Relaxed point defects in TaKW6S14 (P-6)

Each is one defect in a periodic cell, named by the atoms that it adds and removes. Nearby atoms may have rearranged, and its site needn't be the most stable one. Unless it was free, the lattice is the bulk crystal's, which may come from another functional.

Ta in place of one K atom (K2S42Ta4W18, charge -3, atomic moments summing to 1.9 μB), loosely relaxed in r2SCAN+rVV10:
66
Lattice="8.4517 0 -8.1111 -4.2259 7.3194 -8.1111 4.2259 7.3194 8.1111" pbc="T T T"
Ta 4.229 7.312 -16.076
Ta 4.203 7.28 -13.101
S 6.037 2.767 -9.678
S 5.453 5.895 -9.735
S 2.392 6.96 -9.734
S -0.587 8.021 -9.699
S 4.839 9.088 -9.729
S 7.26 11.159 -9.666
W 1.812 5.218 -8.151
Ta 4.227 7.312 -8.159
W 7.789 3.112 -8.088
W 4.837 4.168 -8.134
W -1.168 6.34 -8.126
W 7.252 6.27 -8.144
W 1.205 8.362 -8.132
W 6.649 9.415 -8.131
W 3.613 10.46 -8.135
W 6.055 12.503 -8.075
S 3.027 3.845 -6.582
S 0.011 4.9 -6.58
S 8.43 4.873 -6.568
S 5.462 5.894 -6.578
S 2.383 6.95 -6.58
S 7.831 8.008 -6.575
S 4.837 9.089 -6.578
S 1.817 10.085 -6.569
S 6.011 2.782 -6.516
S -0.583 8.013 -6.514
S 7.242 11.123 -6.511
S 4.221 12.172 -6.546
S 9.043 1.821 -6.268
S -2.975 5.816 -6.278
S 6.576 14.249 -6.325
K 4.223 7.31 -4.062
S 6.038 2.778 -1.581
S 0 4.837 -1.553
S 8.475 4.89 -1.552
S 5.479 5.89 -1.56
S 2.364 6.939 -1.559
S -0.605 8.021 -1.581
S 7.857 8.012 -1.551
S 4.832 9.106 -1.561
S 7.257 11.142 -1.584
S 4.204 12.199 -1.57
S 0.608 1.729 -1.477
S 3.019 3.808 -1.55
S 10.873 6.959 -1.471
S 1.798 10.11 -1.55
S 1.211 13.241 -1.474
W 2.468 2.027 -0.003
W 4.838 4.157 -0.008
W 1.799 5.18 0.003
W 7.278 6.28 0.007
Ta 4.225 7.312 -0.001
W 1.191 8.368 -0.005
W 9.657 8.396 0.015
W 6.655 9.417 -0.009
W 3.593 10.477 0.001
W 0.573 11.479 0.039
S 3.035 3.801 1.55
S 5.469 5.883 1.56
S 2.365 6.941 1.557
S 7.844 8.028 1.565
S 4.839 9.108 1.555
S 1.805 10.08 1.569
K 4.222 7.311 4.083

Ta in place of one S atom (K3S41Ta4W18, charge +3), relaxed in r2SCAN+rVV10:
66
Lattice="8.4517 0 -8.1111 -4.2259 7.3194 -8.1111 4.2259 7.3194 8.1111" pbc="T T T"
K 4.218 7.318 -12.155
S 5.928 2.771 -9.753
S 5.454 5.885 -9.67
S 7.27 11.182 -9.654
S 2.399 6.97 -9.601
S -0.566 8.027 -9.625
S 4.842 9.106 -9.621
W 7.817 3.117 -8.34
W 7.332 6.283 -8.231
Ta 8.452 0.032 -8.104
W 4.839 4.164 -8.112
W -1.174 6.293 -8.066
Ta 4.254 7.32 -8.062
W 1.21 8.389 -8.053
W 6.698 9.443 -8.107
W 3.606 10.486 -8.067
W 6.036 12.518 -8.086
W 1.828 5.207 -8.048
S 9.042 1.939 -6.58
S 7.853 7.983 -6.569
S 6.08 2.821 -6.548
S 3.059 3.84 -6.504
S 0.007 4.896 -6.507
S 5.651 5.809 -6.482
S -2.988 5.918 -6.531
S 2.404 6.965 -6.499
S -0.614 8.057 -6.521
S 4.883 9.122 -6.533
S 1.812 10.114 -6.498
S 7.271 11.158 -6.526
S 4.245 12.2 -6.51
S 6.606 14.288 -6.546
Ta 7.875 4.582 -6.3
K 4.234 7.403 -4.005
S 0.01 4.884 -1.723
S 0.716 1.728 -1.637
S -0.586 8.088 -1.63
S 6.041 2.779 -1.515
S 3.035 3.859 -1.55
S 8.455 4.874 -1.531
S 5.48 5.885 -1.512
S 2.385 6.947 -1.536
S 10.827 6.951 -1.543
S 7.839 8.012 -1.526
S 4.85 9.106 -1.486
S 1.838 10.117 -1.521
S 7.237 11.163 -1.518
S 4.249 12.215 -1.495
S 1.263 13.222 -1.521
W 2.441 2.136 -0.002
W 4.832 4.162 0.036
W 1.701 5.204 -0.036
W 7.289 6.277 0.039
W 1.145 8.36 -0.013
W 9.654 8.374 -0.005
W 0.618 11.494 0.026
Ta 4.22 7.286 0.051
W 6.674 9.431 0.051
W 3.626 10.491 0.051
S 2.279 6.918 1.549
S 2.96 3.872 1.56
S 5.483 5.876 1.595
S 7.878 8.026 1.586
S 4.847 9.103 1.596
S 1.8 10.078 1.57
K 4.203 7.244 4.051

Ta in place of one S atom (K3S41Ta4W18, charge -1), loosely relaxed in r2SCAN+rVV10:
66
Lattice="8.4517 0 -8.1111 -4.2259 7.3194 -8.1111 4.2259 7.3194 8.1111" pbc="T T T"
K 4.216 7.433 -12.171
S 5.351 5.831 -9.782
S 2.345 6.912 -9.683
S -0.594 7.944 -9.668
S 4.852 9.119 -9.658
S 6.052 2.789 -9.642
S 7.244 11.185 -9.614
W 7.121 6.399 -8.253
Ta 8.461 0.051 -8.053
W 7.835 3.283 -8.081
W 4.797 4.148 -8.118
W 1.786 5.17 -8.1
W -1.186 6.246 -8.075
Ta 4.201 7.286 -8.134
W 1.201 8.329 -8.116
W 6.645 9.434 -8.074
W 3.623 10.466 -8.097
W 6.029 12.544 -8.057
S 5.449 5.871 -6.575
S 2.368 6.924 -6.554
S 1.825 10.061 -6.557
S 9.107 1.917 -6.537
S 6.061 2.863 -6.516
S 3.013 3.815 -6.538
S 0 4.847 -6.517
Ta 8.656 5.477 -6.463
S -2.988 5.911 -6.499
S -0.58 7.983 -6.539
S 7.8 7.972 -6.515
S 4.814 9.078 -6.541
S 7.234 11.161 -6.494
S 4.218 12.192 -6.517
S 6.597 14.312 -6.502
K 4.149 7.267 -4.034
S 3.15 3.672 -1.699
S 6.083 2.739 -1.561
S 0.022 4.951 -1.562
S -0.608 8.134 -1.589
S 0.619 1.838 -1.509
S 8.471 4.893 -1.527
S 5.479 5.891 -1.546
S 2.323 6.958 -1.521
S 10.836 6.986 -1.497
S 7.857 8.021 -1.516
S 4.812 9.063 -1.515
S 1.789 10.108 -1.509
S 7.213 11.103 -1.548
S 4.197 12.149 -1.527
S 1.215 13.218 -1.495
W 1.985 5.013 -0.086
W 2.512 2.069 -0.009
W 4.859 4.107 -0.02
W 7.272 6.273 0.032
Ta 4.196 7.266 0.026
W 1.134 8.409 0.045
W 9.648 8.405 0.046
W 6.636 9.392 0.033
W 3.582 10.443 0.05
W 0.595 11.486 0.066
S 3.104 3.743 1.578
S 5.463 5.844 1.57
S 2.263 6.847 1.586
S 7.841 8.021 1.598
S 4.816 9.058 1.592
S 1.794 10.094 1.63
K 4.289 7.348 4.111

Ta in place of one S atom (K3S41Ta4W18, charge -3, atomic moments summing to 1.2 μB), loosely relaxed in r2SCAN+rVV10:
66
Lattice="8.4517 0 -8.1111 -4.2259 7.3194 -8.1111 4.2259 7.3194 8.1111" pbc="T T T"
K 4.23 7.341 -12.164
S -0.608 8.038 -9.754
S 6.039 2.79 -9.662
S 5.455 5.917 -9.656
S 2.361 6.926 -9.712
S 4.859 9.124 -9.693
S 7.279 11.166 -9.647
W -1.132 6.315 -8.178
W 1.156 8.397 -8.189
W 3.599 10.571 -8.223
W 7.829 3.162 -8.104
W 4.832 4.171 -8.105
W 1.793 5.165 -8.137
W 7.254 6.288 -8.096
Ta 4.181 7.358 -8.123
W 6.657 9.432 -8.106
W 6.042 12.539 -8.109
S 3.032 3.835 -6.55
S 5.429 5.926 -6.555
S -2.898 5.977 -6.554
S 2.26 6.941 -6.581
S 4.756 9.173 -6.592
S 9.132 1.768 -6.538
S 6.039 2.785 -6.541
S 8.43 4.878 -6.532
S 0.007 4.992 -6.546
S 7.818 8.034 -6.528
S 7.262 11.171 -6.541
S 4.208 12.175 -6.547
S 6.609 14.288 -6.549
S 1.268 9.743 -6.169
Ta -0.427 8.002 -6.072
K 4.195 7.362 -4.061
S 0.623 1.804 -1.554
S 6.043 2.823 -1.593
S 8.504 4.93 -1.605
S 10.833 6.974 -1.556
S 7.848 8.026 -1.554
S 7.275 11.123 -1.569
S 4.236 12.153 -1.588
S 1.231 13.215 -1.574
S 3.071 3.848 -1.496
S -0.005 4.89 -1.545
S 5.459 5.86 -1.501
S 2.384 6.965 -1.513
S -0.597 8.032 -1.537
S 4.836 9.08 -1.513
S 1.817 10.097 -1.521
Ta 0.02 0.016 -0.001
W 2.48 2.042 0.007
W 1.778 5.218 0.022
W 7.316 6.273 -0.002
W 1.191 8.374 0.04
W 9.645 8.384 0.007
W 6.67 9.413 0.017
W 3.62 10.482 0.025
W 0.626 11.505 0.021
W 4.885 4.057 0.092
Ta 4.235 7.295 0.062
S 2.992 3.804 1.576
S 5.516 5.84 1.604
S 2.364 6.948 1.604
S 7.857 8.014 1.57
S 4.858 9.118 1.594
S 1.818 10.119 1.59
K 4.272 7.309 4.067

Ta in place of one S atom (K3S41Ta4W18, charge +2, atomic moments summing to 0.8 μB), relaxed in r2SCAN+rVV10:
66
Lattice="8.4517 0 -8.1111 -4.2259 7.3194 -8.1111 4.2259 7.3194 8.1111" pbc="T T T"
K 4.218 7.322 -12.158
S 5.932 2.773 -9.751
S 5.444 5.884 -9.681
S 7.269 11.174 -9.651
S 2.401 6.967 -9.605
S -0.561 8.019 -9.628
S 4.839 9.106 -9.632
W 7.819 3.116 -8.337
W 7.31 6.297 -8.234
W 4.839 4.166 -8.111
W 1.823 5.209 -8.051
W -1.167 6.291 -8.067
Ta 4.268 7.32 -8.068
W 1.215 8.385 -8.056
W 6.683 9.426 -8.107
W 3.61 10.482 -8.07
W 6.039 12.523 -8.086
S 9.047 1.936 -6.582
S 7.862 7.984 -6.577
S 6.086 2.823 -6.548
S 3.056 3.839 -6.509
S 0.009 4.891 -6.5
S 5.633 5.82 -6.479
S -2.985 5.918 -6.529
S 2.409 6.963 -6.503
S -0.607 8.047 -6.521
S 4.878 9.119 -6.528
S 1.812 10.114 -6.503
S 7.268 11.149 -6.53
S 4.243 12.201 -6.515
S 6.61 14.288 -6.545
Ta 7.878 4.602 -6.317
K 4.212 7.407 -4.003
S 0.009 4.889 -1.712
S 0.715 1.728 -1.637
S -0.571 8.096 -1.623
S 6.04 2.783 -1.514
S 3.035 3.854 -1.546
S 8.454 4.877 -1.528
S 5.469 5.893 -1.512
S 2.374 6.945 -1.537
S 10.829 6.951 -1.543
S 7.839 8.015 -1.524
S 4.848 9.106 -1.492
S 1.839 10.123 -1.524
S 7.235 11.16 -1.516
S 4.248 12.209 -1.502
S 1.265 13.219 -1.523
Ta 0.008 0.027 0.006
W 2.446 2.123 -0.001
W 4.827 4.166 0.037
W 1.709 5.194 -0.023
W 7.281 6.279 0.038
W 1.177 8.372 -0.005
W 9.658 8.376 -0.004
W 0.615 11.495 0.028
Ta 4.212 7.3 0.051
W 6.672 9.424 0.05
W 3.621 10.485 0.052
S 2.965 3.859 1.564
S 5.475 5.882 1.595
S 2.28 6.914 1.566
S 7.877 8.025 1.586
S 4.846 9.102 1.604
S 1.804 10.09 1.579
K 4.204 7.243 4.053

Ta in place of one S atom (K3S41Ta4W18, charge -2, atomic moments summing to 0.5 μB), relaxed in r2SCAN+rVV10:
66
Lattice="8.4517 0 -8.1111 -4.2259 7.3194 -8.1111 4.2259 7.3194 8.1111" pbc="T T T"
K 4.216 7.456 -12.174
S 5.33 5.831 -9.787
S 2.336 6.907 -9.688
S -0.596 7.939 -9.67
S 4.853 9.121 -9.664
S 6.05 2.795 -9.641
S 7.242 11.187 -9.619
W 7.064 6.435 -8.237
Ta 8.464 0.052 -8.056
W 7.832 3.264 -8.079
W 4.792 4.153 -8.115
W 1.781 5.17 -8.098
W -1.189 6.243 -8.075
Ta 4.185 7.291 -8.138
W 1.201 8.324 -8.119
W 6.65 9.435 -8.082
W 3.628 10.468 -8.1
W 6.027 12.547 -8.059
S 5.42 5.882 -6.565
S 2.362 6.925 -6.551
S 1.834 10.054 -6.56
S 9.113 1.913 -6.539
S 6.064 2.868 -6.512
S 3.009 3.816 -6.534
S -0.004 4.844 -6.514
Ta 8.652 5.485 -6.508
S -2.991 5.911 -6.499
S -0.581 7.981 -6.539
S 7.802 7.986 -6.502
S 4.816 9.081 -6.546
S 7.232 11.161 -6.497
S 4.221 12.192 -6.517
S 6.599 14.314 -6.503
K 4.178 7.269 -4.03
S 3.16 3.654 -1.72
S 6.092 2.728 -1.571
S -0.604 8.131 -1.595
S 0.624 1.836 -1.518
S 8.472 4.896 -1.53
S 0.035 4.981 -1.482
S 5.484 5.886 -1.547
S 2.336 6.964 -1.529
S 10.833 6.99 -1.493
S 7.856 8.023 -1.514
S 4.813 9.061 -1.509
S 1.788 10.109 -1.513
S 7.209 11.101 -1.543
S 4.194 12.144 -1.524
S 1.213 13.219 -1.5
W 2.066 5.012 -0.089
W 2.519 2.069 -0.012
W 4.868 4.087 -0.03
W 7.276 6.27 0.032
Ta 4.193 7.264 0.029
W 1.14 8.418 0.048
W 9.647 8.409 0.049
W 6.635 9.392 0.039
W 3.578 10.439 0.054
W 0.595 11.486 0.064
S 3.129 3.736 1.59
S 5.467 5.836 1.569
S 2.271 6.846 1.582
S 7.842 8.019 1.6
S 4.815 9.052 1.598
S 1.792 10.099 1.639
K 4.216 7.313 4.098

W in place of one K atom (K2S42Ta3W19, charge +1, atomic moments summing to 1.8 μB), loosely relaxed in r2SCAN+rVV10:
66
Lattice="8.4517 0 -8.1111 -4.2259 7.3194 -8.1111 4.2259 7.3194 8.1111" pbc="T T T"
Ta 4.222 7.32 -16.191
W 4.216 7.291 -11.094
S 5.535 5.848 -9.809
S 2.311 6.994 -9.807
S 4.824 9.113 -9.81
S 6.048 2.746 -9.68
S -0.64 8.04 -9.662
S 7.267 11.167 -9.681
W 4.812 4.16 -8.177
W 1.817 5.198 -8.185
W 7.28 6.306 -8.152
Ta 4.226 7.308 -8.163
W 6.665 9.39 -8.169
W 3.567 10.462 -8.158
W 7.826 3.159 -8.103
W -1.184 6.283 -8.107
W 1.195 8.414 -8.145
W 6.024 12.515 -8.113
S 6.005 2.8 -6.573
S 3.028 3.848 -6.605
S 0.032 4.886 -6.583
S 8.436 4.9 -6.562
S 5.457 5.897 -6.623
S 2.383 6.957 -6.628
S -0.591 8.028 -6.557
S 7.836 8.029 -6.582
S 4.83 9.084 -6.628
S 1.81 10.104 -6.569
S 7.237 11.125 -6.575
S 4.215 12.175 -6.573
S 9.048 1.784 -6.512
S -2.988 5.901 -6.519
S 6.597 14.266 -6.522
K 4.218 7.307 -4.078
S 6.004 2.805 -1.603
S 3.011 3.829 -1.551
S 0.019 4.865 -1.564
S 8.449 4.887 -1.576
S 5.463 5.895 -1.566
S 2.371 6.953 -1.564
S -0.582 8.026 -1.61
S 7.854 8.009 -1.569
S 4.832 9.106 -1.576
S 1.805 10.116 -1.566
S 7.246 11.129 -1.623
S 4.197 12.202 -1.585
S 0.61 1.787 -1.532
S 10.827 6.952 -1.541
S 1.235 13.222 -1.539
W 2.417 2.11 0.025
W 4.822 4.168 -0.01
W 1.803 5.208 0.003
W 7.265 6.276 -0.01
Ta 4.225 7.323 -0.008
W 1.191 8.381 -0.02
W 9.64 8.362 0.007
W 6.658 9.419 -0.032
W 3.606 10.481 -0.016
W 0.607 11.488 0.009
S 7.832 8.024 1.548
S 4.85 9.12 1.54
S 3.027 3.845 1.57
S 5.468 5.892 1.551
S 2.363 6.969 1.551
S 1.815 10.099 1.55
K 4.228 7.332 4.058

W in place of one K atom (K2S42Ta3W19, charge -1, atomic moments summing to 1.6 μB), loosely relaxed in r2SCAN+rVV10:
66
Lattice="8.4517 0 -8.1111 -4.2259 7.3194 -8.1111 4.2259 7.3194 8.1111" pbc="T T T"
Ta 4.235 7.316 -16.09
W 4.305 7.314 -13.333
S 6.037 2.78 -9.68
S 5.457 5.903 -9.732
S 2.378 6.97 -9.72
S 4.842 9.111 -9.722
S 7.262 11.175 -9.659
S -0.615 8.023 -9.649
W 7.262 6.284 -8.157
Ta 4.23 7.326 -8.162
W 7.792 3.154 -8.105
W 4.832 4.177 -8.141
W 1.811 5.216 -8.142
W -1.171 6.305 -8.076
W 1.203 8.375 -8.123
W 6.654 9.422 -8.136
W 3.615 10.478 -8.134
W 6.049 12.521 -8.072
S 3.033 3.85 -6.58
S 0.035 4.88 -6.555
S 8.429 4.901 -6.574
S 5.467 5.907 -6.594
S 2.39 6.959 -6.583
S 7.834 8.016 -6.584
S 4.841 9.102 -6.585
S 1.824 10.1 -6.566
S 6.015 2.808 -6.536
S -0.572 8.024 -6.513
S 7.246 11.128 -6.527
S 4.222 12.189 -6.545
S 6.571 14.285 -6.39
S 9.068 1.924 -6.31
S -2.894 5.755 -6.332
K 4.239 7.316 -4.067
S 6.036 2.785 -1.572
S 0.008 4.859 -1.572
S 8.479 4.902 -1.551
S 5.48 5.893 -1.557
S 2.372 6.943 -1.566
S -0.603 8.035 -1.589
S 7.861 8.023 -1.553
S 4.839 9.116 -1.563
S 1.806 10.116 -1.553
S 7.252 11.153 -1.584
S 4.204 12.217 -1.555
S 0.612 1.744 -1.469
S 3.02 3.805 -1.54
S 10.87 6.972 -1.477
S 1.223 13.245 -1.473
W 2.451 2.07 0.042
W 4.838 4.163 -0.003
W 1.8 5.192 0.001
W 7.281 6.285 0.006
Ta 4.229 7.321 -0.006
W 1.19 8.368 -0.017
W 9.656 8.41 0.016
W 6.661 9.427 -0.011
W 3.605 10.483 0.004
W 0.589 11.476 0.031
S 2.366 6.954 1.549
S 3.045 3.84 1.568
S 5.472 5.895 1.556
S 7.844 8.037 1.56
S 4.848 9.111 1.553
S 1.812 10.07 1.559
K 4.227 7.319 4.077

W in place of one K atom (K2S42Ta3W19, charge -3, atomic moments summing to 3 μB), loosely relaxed in r2SCAN+rVV10:
66
Lattice="8.4517 0 -8.1111 -4.2259 7.3194 -8.1111 4.2259 7.3194 8.1111" pbc="T T T"
Ta 4.223 7.319 -16.202
W 4.219 7.32 -11.116
S 5.504 5.887 -9.9
S 2.331 6.984 -9.876
S 4.833 9.116 -9.848
S 6.031 2.779 -9.668
S -0.634 8.02 -9.682
S 7.256 11.154 -9.673
Ta 4.224 7.306 -8.196
W 1.187 8.381 -8.152
W 7.831 3.148 -8.107
W 4.803 4.177 -8.127
W 1.83 5.196 -8.125
W -1.196 6.28 -8.111
W 7.264 6.295 -8.136
W 6.662 9.394 -8.131
W 3.595 10.471 -8.147
W 6.03 12.53 -8.11
S 6.03 2.791 -6.559
S 3.03 3.83 -6.561
S 0.009 4.884 -6.566
S 8.444 4.878 -6.561
S 5.452 5.911 -6.605
S 2.388 6.968 -6.615
S -0.604 8.018 -6.56
S 7.839 8.018 -6.566
S 4.826 9.082 -6.619
S 1.809 10.089 -6.579
S 7.24 11.146 -6.561
S 4.223 12.19 -6.565
S 9.056 1.773 -6.523
S -2.994 5.907 -6.522
S 6.608 14.275 -6.522
K 4.214 7.331 -4.089
S 0.605 1.781 -1.555
S 6.032 2.779 -1.601
S 3.02 3.824 -1.561
S 0.003 4.872 -1.562
S 8.457 4.888 -1.574
S 5.467 5.894 -1.574
S 2.363 6.957 -1.567
S 10.827 6.958 -1.557
S -0.616 8.022 -1.602
S 7.853 8.026 -1.561
S 4.837 9.111 -1.57
S 1.796 10.112 -1.567
S 7.256 11.159 -1.602
S 4.227 12.201 -1.562
S 1.232 13.215 -1.558
W 2.415 2.094 0.006
W 4.832 4.159 -0.016
W 1.802 5.202 -0.002
W 7.268 6.279 -0.008
Ta 4.223 7.321 -0.01
W 1.181 8.38 -0.013
W 9.652 8.366 0.008
W 6.658 9.427 -0.014
W 3.597 10.476 -0.006
W 0.605 11.497 0.008
S 5.465 5.887 1.548
S 2.363 6.962 1.549
S 4.843 9.112 1.548
S 3.031 3.83 1.554
S 7.841 8.025 1.552
S 1.802 10.1 1.558
K 4.226 7.322 4.052

W in place of one K atom (K2S42Ta3W19, charge +2, atomic moments summing to 2.6 μB), loosely relaxed in r2SCAN+rVV10:
66
Lattice="8.4517 0 -8.1111 -4.2259 7.3194 -8.1111 4.2259 7.3194 8.1111" pbc="T T T"
Ta 4.224 7.32 -16.18
W 4.228 7.32 -11.104
S 5.506 5.837 -9.831
S 2.307 6.951 -9.822
S 4.859 9.167 -9.82
S 6.041 2.741 -9.672
S -0.651 8.035 -9.672
S 7.279 11.181 -9.673
W 4.798 4.158 -8.173
W 1.822 5.184 -8.177
W 7.272 6.307 -8.177
Ta 4.223 7.321 -8.169
W 1.198 8.407 -8.174
W 6.674 9.395 -8.175
W 3.571 10.469 -8.176
W 7.82 3.162 -8.1
W -1.177 6.283 -8.102
W 6.024 12.515 -8.102
S 6.001 2.806 -6.567
S 3.026 3.843 -6.589
S 0.038 4.884 -6.574
S 8.425 4.912 -6.572
S 5.451 5.907 -6.641
S 2.385 6.963 -6.642
S -0.573 8.036 -6.569
S 7.833 8.02 -6.59
S 4.831 9.09 -6.641
S 1.811 10.095 -6.587
S 7.242 11.115 -6.57
S 4.207 12.163 -6.573
S 9.051 1.789 -6.507
S -2.98 5.903 -6.509
S 6.599 14.265 -6.508
K 4.222 7.317 -4.077
S 5.996 2.817 -1.617
S 3.005 3.83 -1.557
S 0.016 4.858 -1.576
S 8.456 4.906 -1.577
S 5.464 5.899 -1.565
S 2.374 6.953 -1.565
S -0.566 8.031 -1.617
S 7.854 8.008 -1.557
S 4.832 9.102 -1.565
S 1.811 10.119 -1.558
S 7.238 11.108 -1.615
S 4.197 12.194 -1.576
S 0.604 1.784 -1.525
S 10.827 6.954 -1.526
S 1.239 13.223 -1.528
W 2.418 2.111 0.021
W 4.818 4.168 -0.016
W 1.797 5.208 -0.004
W 7.263 6.275 -0.004
Ta 4.223 7.319 -0.002
W 1.195 8.38 -0.019
W 9.637 8.362 0.021
W 6.655 9.411 -0.017
W 3.608 10.477 -0.006
W 0.614 11.488 0.018
S 3.024 3.848 1.564
S 5.464 5.883 1.554
S 2.357 6.963 1.551
S 7.829 8.017 1.562
S 4.846 9.113 1.552
S 1.816 10.094 1.559
K 4.221 7.323 4.063

W in place of one K atom (K2S42Ta3W19, charge -4, atomic moments summing to 0.7 μB), loosely relaxed in r2SCAN+rVV10:
66
Lattice="8.4517 0 -8.1111 -4.2259 7.3194 -8.1111 4.2259 7.3194 8.1111" pbc="T T T"
Ta 4.222 7.324 -16.198
W 4.218 7.351 -11.038
S 4.87 9.18 -9.955
S 5.498 5.863 -9.925
S 2.299 6.948 -9.928
S 6.036 2.772 -9.663
S -0.631 8.03 -9.678
S 7.255 11.163 -9.673
Ta 4.208 7.332 -8.24
W 7.835 3.151 -8.102
W 4.795 4.169 -8.131
W 1.829 5.188 -8.14
W -1.187 6.296 -8.106
W 7.264 6.314 -8.135
W 1.194 8.375 -8.144
W 6.661 9.385 -8.139
W 3.595 10.431 -8.147
W 6.033 12.541 -8.106
S 6.029 2.795 -6.554
S 3.025 3.829 -6.561
S 0.011 4.891 -6.561
S 8.436 4.887 -6.557
S 5.429 5.93 -6.635
S 2.402 6.958 -6.624
S 7.841 8.025 -6.564
S 4.832 9.057 -6.618
S 1.806 10.087 -6.578
S 7.227 11.142 -6.558
S 4.225 12.171 -6.57
S 9.051 1.773 -6.511
S -2.991 5.905 -6.522
S -0.598 8.024 -6.549
S 6.613 14.276 -6.508
K 4.218 7.315 -4.085
S 0.603 1.784 -1.557
S 6.025 2.771 -1.607
S 3.022 3.821 -1.56
S 0 4.876 -1.555
S 8.452 4.882 -1.559
S 5.472 5.892 -1.567
S 2.363 6.953 -1.562
S 10.827 6.964 -1.556
S -0.61 8.02 -1.613
S 7.854 8.025 -1.565
S 4.837 9.107 -1.568
S 1.801 10.114 -1.566
S 7.256 11.145 -1.61
S 4.216 12.198 -1.567
S 1.237 13.216 -1.547
W 2.409 2.098 0.015
W 4.832 4.158 -0.013
W 1.804 5.195 0.004
W 7.271 6.292 0.001
Ta 4.224 7.319 -0.004
W 1.181 8.391 -0.013
W 9.649 8.362 0.019
W 6.661 9.424 -0.013
W 3.6 10.479 -0.003
W 0.6 11.489 0.012
S 3.036 3.829 1.566
S 5.469 5.884 1.554
S 2.36 6.964 1.553
S 7.838 8.03 1.572
S 4.843 9.112 1.554
S 1.807 10.101 1.563
K 4.23 7.312 4.056

W in place of one S atom (K3S41Ta3W19, charge -2), loosely relaxed in r2SCAN+rVV10:
66
Lattice="8.4517 0 -8.1111 -4.2259 7.3194 -8.1111 4.2259 7.3194 8.1111" pbc="T T T"
Ta 4.265 7.335 -16.094
K 4.218 7.353 -12.1
S 6.068 2.785 -9.623
S 5.444 5.911 -9.626
S 2.327 6.967 -9.625
S -0.673 8.018 -9.643
S 4.813 9.111 -9.597
S 7.263 11.155 -9.605
W -1.097 6.03 -8.2
W 7.866 3.182 -8.085
W 4.851 4.163 -8.076
W 1.805 5.143 -8.127
W 7.258 6.302 -8.088
Ta 4.179 7.317 -8.056
W 1.088 8.361 -8.053
W 6.646 9.426 -8.055
W 3.573 10.479 -8.053
W 6.045 12.518 -8.036
W -1.357 7.875 -6.774
S 0.049 4.768 -6.562
S 6.076 2.802 -6.509
S 3.043 3.815 -6.542
S 8.478 4.929 -6.549
S 5.462 5.899 -6.516
S 2.259 6.928 -6.521
S 7.854 8.031 -6.524
S 4.81 9.106 -6.496
S 1.703 10.081 -6.518
S 7.286 11.148 -6.494
S 4.222 12.191 -6.489
S 6.602 14.277 -6.477
S 9.115 1.831 -6.389
S -2.926 5.901 -6.382
K 4.168 7.236 -4.056
S 3.089 4.016 -1.71
S 4.354 12.057 -1.716
S -0.031 4.909 -1.56
S 5.535 5.904 -1.557
S 2.359 7.028 -1.578
S 4.908 9.058 -1.588
S 1.793 10.115 -1.567
S 7.312 11.131 -1.554
S 0.571 1.783 -1.537
S 6.009 2.746 -1.517
S 8.48 4.861 -1.503
S 10.873 6.955 -1.467
S -0.641 8.049 -1.532
S 7.914 8.006 -1.53
S 1.201 13.216 -1.53
W 2.399 2.362 -0.094
W 4.821 4.202 -0.018
W 1.805 5.282 -0.039
W 7.309 6.28 0.036
Ta 4.25 7.317 -0.02
W 1.187 8.403 0.002
W 6.703 9.398 0.004
W 3.649 10.416 -0.047
W 0.637 11.494 0.032
W 9.678 8.38 0.059
S 3.029 3.951 1.542
S 2.38 6.995 1.543
S 4.872 9.078 1.544
S 5.48 5.902 1.558
S 7.867 8.026 1.597
S 1.858 10.091 1.554
K 4.24 7.315 4.075

W in place of one S atom (K3S41Ta3W19, charge -4), loosely relaxed in r2SCAN+rVV10:
66
Lattice="8.4517 0 -8.1111 -4.2259 7.3194 -8.1111 4.2259 7.3194 8.1111" pbc="T T T"
K 4.208 7.458 -12.2
S 5.268 5.822 -9.863
S 2.322 6.912 -9.724
S -0.616 7.958 -9.704
S 4.884 9.118 -9.689
S 6.063 2.792 -9.647
S 7.254 11.141 -9.634
W 6.998 6.293 -8.244
Ta 4.17 7.308 -8.172
W 1.184 8.335 -8.152
Ta 8.459 0.032 -8.074
W 4.785 4.175 -8.141
W 1.787 5.172 -8.125
W -1.177 6.265 -8.098
W 6.679 9.38 -8.096
W 3.635 10.465 -8.133
W 6.047 12.545 -8.082
W 7.854 3.256 -8.045
W 8.647 5.54 -6.778
S 3.009 3.821 -6.552
S 5.348 5.892 -6.57
S 2.348 6.937 -6.582
S -0.589 8.008 -6.561
S 4.827 9.077 -6.573
S 1.833 10.065 -6.595
S 9.113 1.878 -6.537
S 6.057 2.847 -6.524
S -0.005 4.84 -6.543
S -2.977 5.905 -6.523
S 7.847 7.933 -6.45
S 7.234 11.131 -6.504
S 4.236 12.182 -6.546
S 6.604 14.299 -6.515
K 4.129 7.312 -4.036
S 3.156 3.678 -1.754
S 6.095 2.738 -1.604
S 0.005 4.908 -1.574
S 8.497 4.887 -1.561
S 5.494 5.906 -1.583
S 1.79 10.129 -1.61
S 7.211 11.103 -1.572
S 0.609 1.817 -1.533
S 2.325 6.979 -1.524
S 10.841 6.98 -1.522
S -0.557 8.025 -1.541
S 7.847 8.033 -1.541
S 4.81 9.062 -1.538
S 4.184 12.129 -1.537
S 1.225 13.198 -1.51
W 4.883 4.117 -0.063
W 2.017 5.02 -0.11
W 2.5 2.088 -0.039
W 7.29 6.268 -0.001
Ta 4.198 7.27 0.008
W 9.646 8.392 0.027
W 6.627 9.411 0.014
W 3.513 10.414 0.044
W 1.239 8.549 0.07
W 0.634 11.439 0.056
S 3.136 3.757 1.546
S 5.484 5.842 1.541
S 2.316 6.879 1.612
S 7.834 8.019 1.571
S 4.819 9.056 1.589
S 1.813 10.155 1.741
K 4.231 7.31 4.078
